Relaxed crystal structures

Cd2SeS (R-3m), relaxed in r2SCAN+rVV10:
{"group": "R-3m", "cell": {"a": 3.919, "c": 19.199}, "sites": [["Cd", "6c", 0, 0, 0.247], ["Se", "3a", 0, 0, 0], ["S", "3b", 0, 0, 0.5]]}

Cd4SeS3 (Pm-3m), relaxed in r2SCAN+rVV10:
{"group": "Pm-3m", "cell": {"a": 5.488}, "sites": [["Se", "1a", 0, 0, 0], ["S", "3c", 0, 0.5, 0.5], ["Cd", "3d", 0.5, 0, 0], ["Cd", "1b", 0.5, 0.5, 0.5]]}

CdS (P63/mmc), relaxed in r2SCAN+rVV10:
{"group": "P6_3/mmc", "cell": {"a": 3.821, "c": 6.423}, "sites": [["Cd", "2a", 0, 0, 0], ["S", "2c", "1/3", "2/3", 0.25]]}

Cd2SeS (I41/amd), relaxed in r2SCAN+rVV10:
{"group": "I4_1/amd", "origin": 1, "cell": {"a": 5.548, "c": 11.076}, "sites": [["Se", "4a", 0, 0, 0], ["S", "4b", 0, 0, 0.5], ["Cd", "8e", 0, 0, 0.2571]]}

CdSe (Pa-3), relaxed in r2SCAN+rVV10:
{"group": "Pa-3", "cell": {"a": 7.436}, "sites": [["Cd", "8c", 0.3472, 0.3472, 0.3472], ["Se", "8c", 0.1425, 0.1425, 0.1425]]}

CdSe (P3121), relaxed in r2SCAN+rVV10:
{"group": "P3_121", "cell": {"a": 4.119, "c": 9.861}, "sites": [["Cd", "3a", 0.6121, 0, "1/3"], ["Se", "3b", 0.564, 0, "5/6"]]}

Cd2SeS (P213), relaxed in r2SCAN+rVV10:
{"group": "P2_13", "cell": {"a": 7.283}, "sites": [["Cd", "4a", 0.3548, 0.3548, 0.3548], ["Cd", "4a", 0.66, 0.66, 0.66], ["Se", "4a", 0.1459, 0.1459, 0.1459], ["S", "4a", 0.8603, 0.8603, 0.8603]]}

CdSe (P63/mmc), relaxed in r2SCAN+rVV10:
{"group": "P6_3/mmc", "cell": {"a": 4.583, "c": 5.95}, "sites": [["Cd", "2c", "1/3", "2/3", 0.25], ["Se", "2d", "1/3", "2/3", 0.75]]}
